Relaxed structures from a DFT study of Fe on Hf's site in HfZrO4 (Pc); polar orthorhombic phase, Hf and Zr in alternate (001) planes

They can include metastable forms, forms that only their symmetry keeps from distorting, and reference structures, such as a clean host or a free molecule. Many lattices were held, and may come from another functional. Learned potentials proposed many of the starting structures, and made any amorphous part.

A supercell with the defect (1 Fe, 23 Hf, 96 O and 24 Zr atoms, charge +2, net moment 4 μB), relaxed in HSE06:
144
Lattice="-5.2731 -10.1022 5.0861 -5.25 5.0511 -10.1482 5.2808 -5.0511 -10.1641" pbc="T T T"
Zr -0.134 -1.168 -17.78
O -1.385 -4.797 -16.479
O -1.513 0.081 -16.355
O -2.997 -2.352 -15.863
O -0.794 -2.158 -15.78
Hf -2.43 -6.206 -15.22
Hf 0.236 -3.964 -15.202
Fe -2.107 -1.107 -14.939
O -3.527 -0.196 -14.18
O -3.83 -5.239 -13.957
O -1.197 -4.859 -13.947
O -1.078 0.106 -13.947
O -4.507 -2.876 -13.451
O 0.735 -2.888 -13.451
O -4.533 -7.929 -13.421
O -1.914 -7.238 -13.449
O -1.899 -2.11 -13.422
Zr -2.77 -8.917 -12.678
Zr -5.422 -6.278 -12.668
Zr -0.146 -6.257 -12.672
Zr -2.794 -3.899 -12.665
Zr 2.514 -3.885 -12.696
Zr -2.731 1.196 -12.688
Zr -0.028 -1.224 -12.607
O -4.027 -0.176 -11.496
O -4.09 -10.272 -11.391
O -1.428 -9.924 -11.384
O -4.032 -5.228 -11.412
O 1.245 -5.239 -11.444
O -1.406 -4.882 -11.408
O 3.875 -4.866 -11.393
O -1.377 0.177 -11.419
O -3.344 -7.894 -10.879
O -5.989 -7.283 -10.89
O -0.708 -7.254 -10.876
O -3.37 -2.838 -10.911
O 1.898 -2.829 -10.95
O -6.001 -2.219 -10.878
O -0.734 -2.233 -10.912
O -3.346 2.199 -10.887
Hf 2.827 -6.229 -10.155
Hf 0.201 -3.897 -10.158
Hf -2.437 -1.178 -10.164
Hf -5.068 1.173 -10.178
Hf -2.44 -11.29 -10.125
Hf -5.034 -8.886 -10.126
Hf 0.187 -8.922 -10.13
Hf -2.438 -6.221 -10.135
Hf -5.082 -3.892 -10.136
O -3.77 -10.276 -8.857
O -1.151 -9.935 -8.857
O -3.824 -5.229 -8.884
O 1.458 -5.227 -8.941
O -6.456 -4.87 -8.867
O -1.191 -4.86 -8.891
O -3.83 -0.163 -8.931
O -6.461 0.187 -8.89
O -1.191 0.183 -8.897
O 4.09 -4.86 -8.837
O -1.893 -12.296 -8.352
O -7.159 -7.256 -8.373
O -1.916 -7.246 -8.37
O 3.385 -7.235 -8.371
O -4.559 -2.859 -8.366
O 0.736 -2.823 -8.438
O -1.927 -2.177 -8.377
O -4.575 2.193 -8.351
O -4.553 -7.929 -8.339
O 0.771 -7.91 -8.336
O -7.188 -2.169 -8.34
Zr 2.535 -8.931 -7.707
Zr -0.134 -11.282 -7.571
Zr -2.755 -8.911 -7.587
Zr -5.411 -6.222 -7.588
Zr -0.152 -6.221 -7.623
Zr -8.057 -3.858 -7.596
Zr -2.786 -3.861 -7.598
Zr 2.433 -3.888 -7.565
Zr -5.412 -1.198 -7.616
Zr -0.148 -1.184 -7.631
Zr -2.792 1.186 -7.623
O 1.008 -5.012 -6.512
O -4.031 -0.194 -6.354
O -4.032 -10.266 -6.29
O 1.244 -10.055 -6.315
O -1.428 -9.941 -6.296
O -9.308 -5.214 -6.308
O -4.083 -5.218 -6.318
O -6.693 -4.851 -6.311
O -1.504 -4.903 -6.319
O -1.43 0.19 -6.33
O -0.746 -2.218 -5.851
O -0.715 -12.282 -5.779
O -3.335 -7.888 -5.803
O -0.623 -7.27 -5.81
O -5.998 -7.246 -5.802
O -8.657 -2.778 -5.823
O -3.378 -2.841 -5.808
O 1.889 -2.794 -5.826
O -5.992 -2.165 -5.79
O -3.452 2.239 -5.82
Hf 0.181 -13.97 -5.063
Hf -5.084 -8.901 -5.053
Hf -7.717 -6.225 -5.057
Hf -5.088 -3.86 -5.056
Hf 0.169 -3.856 -5.106
Hf -2.439 -1.195 -5.089
Hf -2.475 -11.312 -5.035
Hf 0.071 -8.962 -4.989
Hf -2.449 -6.229 -5.048
O -3.834 -10.261 -3.791
O -1.215 -9.944 -3.783
O -9.099 -5.235 -3.787
O -3.785 -5.21 -3.8
O -6.454 -4.876 -3.788
O -1.087 -4.945 -3.807
O -3.834 -0.192 -3.834
O -1.194 0.15 -3.797
O -1.93 -12.297 -3.266
O -4.559 -7.893 -3.275
O -1.905 -7.284 -3.288
O -7.202 -7.235 -3.269
O -4.552 -2.868 -3.256
O 0.737 -2.93 -3.27
O -1.894 -2.219 -3.307
Zr -2.819 -8.923 -2.499
Zr -0.165 -6.305 -2.499
Zr -5.433 -6.234 -2.506
Zr -2.774 -3.862 -2.51
Zr -0.132 -1.215 -2.529
O -1.423 -4.892 -1.253
O -4.077 -10.269 -1.24
O -1.422 -9.932 -1.243
O -4.069 -5.227 -1.235
O -3.386 -7.9 -0.716
O -6.03 -7.269 -0.726
O -3.349 -2.859 -0.707
O -0.725 -2.209 -0.746
Hf -2.47 -11.269 0.011
Hf -5.115 -8.927 0.025
Hf -2.477 -6.24 0.006
O -3.839 -10.294 1.285
O -3.822 -5.242 1.282
O -4.573 -7.91 1.807

A supercell with the defect (1 Fe, 23 Hf, 96 O and 24 Zr atoms, charge +2, net moment 6 μB), relaxed in HSE06:
144
Lattice="-5.2731 -10.1022 5.0861 -5.25 5.0511 -10.1482 5.2808 -5.0511 -10.1641" pbc="T T T"
Zr -0.142 -1.192 -17.764
O -1.392 -4.863 -16.511
O -1.462 0.147 -16.473
O -0.722 -2.218 -15.963
Hf -2.402 -6.249 -15.241
Hf 0.188 -3.882 -15.232
Hf -2.422 -1.22 -15.191
O -3.797 -5.263 -13.962
O -1.177 -4.891 -13.982
O -3.692 -0.216 -13.87
O -1.136 0.154 -13.949
O -1.902 -7.258 -13.451
O -4.526 -2.878 -13.464
O -4.56 -7.929 -13.415
O 0.731 -2.873 -13.434
O -1.876 -2.216 -13.431
Zr -2.781 -8.915 -12.672
Zr -0.152 -6.229 -12.674
Zr -2.767 -3.874 -12.681
Zr 2.495 -3.854 -12.68
Zr -0.108 -1.196 -12.678
Zr -5.423 -6.272 -12.642
Zr -2.698 1.173 -12.636
O -4.065 -10.288 -11.398
O -1.425 -9.938 -11.404
O -4.055 -5.232 -11.405
O 1.235 -5.227 -11.386
O -1.41 -4.875 -11.432
O 3.872 -4.873 -11.417
O -4.02 -0.18 -11.377
O -1.379 0.165 -11.393
O -3.384 -7.892 -10.888
O -6.063 -7.301 -10.881
O -0.736 -7.26 -10.9
O -3.345 -2.854 -10.882
O 1.925 -2.833 -10.891
O -5.988 -2.205 -10.896
O -0.708 -2.194 -10.869
O -3.362 2.225 -10.91
Hf -2.456 -6.228 -10.163
Hf 0.197 -3.851 -10.163
Hf -2.451 -11.294 -10.148
Hf -5.083 -8.939 -10.129
Hf 0.169 -8.919 -10.13
Hf 2.828 -6.215 -10.14
Hf -5.088 -3.864 -10.145
Hf -2.448 -1.186 -10.135
Hf -5.065 1.182 -10.146
O -1.19 -4.853 -8.954
O -3.806 -10.289 -8.885
O -1.186 -9.946 -8.887
O -3.833 -5.249 -8.884
O -6.47 -4.884 -8.886
O 4.067 -4.871 -8.887
O -3.807 -0.169 -8.869
O -6.459 0.177 -8.929
O -1.163 0.198 -8.902
O 1.442 -5.231 -8.833
O -1.91 -12.291 -8.353
O 0.706 -7.908 -8.358
O -1.885 -7.258 -8.396
O 3.349 -7.241 -8.372
O -4.562 -2.861 -8.366
O 0.723 -2.857 -8.368
O -7.192 -2.18 -8.364
O -4.544 2.186 -8.358
O -4.542 -7.925 -8.349
O -7.187 -7.24 -8.342
O -1.898 -2.175 -8.334
Zr -0.175 -6.166 -7.675
Zr -0.129 -1.159 -7.685
Zr -0.137 -11.306 -7.622
Zr -2.764 -8.924 -7.639
Zr 2.47 -8.913 -7.636
Zr -5.417 -6.235 -7.597
Zr -8.049 -3.859 -7.585
Zr -2.795 -3.88 -7.629
Zr 2.457 -3.861 -7.578
Zr -5.419 -1.173 -7.631
Zr -2.775 1.188 -7.59
O -1.583 -5.076 -6.509
O -4.009 -10.26 -6.322
O 1.265 -10.328 -6.342
O -1.365 -9.891 -6.32
O -9.325 -5.231 -6.309
O -4.122 -5.196 -6.302
O -6.703 -4.88 -6.321
O -4.051 -0.19 -6.315
O -1.402 0.094 -6.331
O 1.073 -5.194 -6.208
O -0.719 -12.289 -5.788
O -3.266 -7.861 -5.827
O 1.843 -7.883 -5.824
O -5.98 -7.272 -5.807
O -0.74 -7.348 -5.811
O -8.616 -2.863 -5.787
O -3.26 -2.855 -5.799
O -0.712 -2.368 -5.787
O -5.963 -2.204 -5.822
O -3.356 2.184 -5.8
O 1.815 -2.911 -5.679
Hf 0.184 -13.975 -5.062
Hf -2.439 -11.274 -5.063
Hf -5.055 -8.911 -5.066
Hf -7.716 -6.222 -5.053
Hf -2.5 -6.146 -5.057
Hf 0.247 -9.074 -5.04
Hf -5.095 -3.856 -5.043
Hf -2.504 -1.149 -5.029
Fe 0.467 -3.931 -4.862
O -0.966 -4.892 -4.018
O -3.811 -10.256 -3.799
O -1.182 -9.952 -3.785
O -9.084 -5.225 -3.793
O -3.763 -5.155 -3.782
O -6.427 -4.888 -3.799
O -3.829 -0.167 -3.79
O -1.192 0.169 -3.812
O -4.521 -7.883 -3.303
O -7.185 -7.244 -3.272
O -1.903 -7.182 -3.274
O 0.696 -2.923 -3.326
O -4.549 -2.827 -3.285
O -1.922 -2.157 -3.254
O -1.964 -12.299 -3.248
Zr -0.106 -6.235 -2.554
Zr -2.758 -8.872 -2.524
Zr -5.421 -6.239 -2.502
Zr -2.795 -3.79 -2.477
Zr -0.165 -1.174 -2.514
O -1.407 -4.875 -1.336
O -4.068 -10.346 -1.232
O -1.433 -9.926 -1.241
O -4.065 -5.221 -1.236
O -3.372 -7.916 -0.733
O -6.01 -7.29 -0.739
O -3.38 -2.838 -0.713
O -0.751 -2.212 -0.738
Hf -2.461 -11.252 0.045
Hf -5.091 -8.943 0.014
Hf -2.455 -6.223 -0.019
O -3.85 -10.297 1.292
O -3.837 -5.23 1.267
O -4.571 -7.931 1.795
